Relaxed surfaces of RaYInO4 (Pca21)

Miller indices refer to the conventional cell with roughly a = 12.9 Å, b = 5.9 Å, c = 5.8 Å. A slab's termination, or an adsorbate's site, needn't be the most stable one. Unless it was free, the lattice is the bulk crystal's, which may come from another functional.

A (100) slab (4 In, 16 O, 4 Ra and 4 Y atoms), relaxed in r2SCAN with the first 8 atoms held:
28
Lattice="5.7311 0 0 0 5.8071 0 0 0 28.4131" pbc="T T F"
Ra 1.35 2.796 12.807
Y 4.066 5.593 12.855
O 1.844 5.725 13.006
O 4.469 3.59 13.544
O 4.469 0.686 14.869
O 1.844 2.822 15.407
Y 4.066 2.689 15.558
Ra 1.35 5.7 15.607
O 3.906 2.729 8.497
Ra 4.408 5.633 8.641
O 1.328 0.483 8.678
Y 1.825 2.524 9.017
O 0.469 3.84 10.242
In 4.423 2.775 10.637
O 2.647 1.658 10.805
O 3.292 4.533 10.847
In 1.453 5.679 10.842
O 5.36 0.982 11.295
O 5.36 3.885 17.118
O 3.292 1.629 17.567
In 1.453 2.776 17.572
O 2.647 4.562 17.608
In 4.423 5.678 17.776
O 0.469 0.937 18.171
Y 1.825 5.427 19.396
O 1.328 3.387 19.735
Ra 4.408 2.729 19.772
O 3.906 5.633 19.916
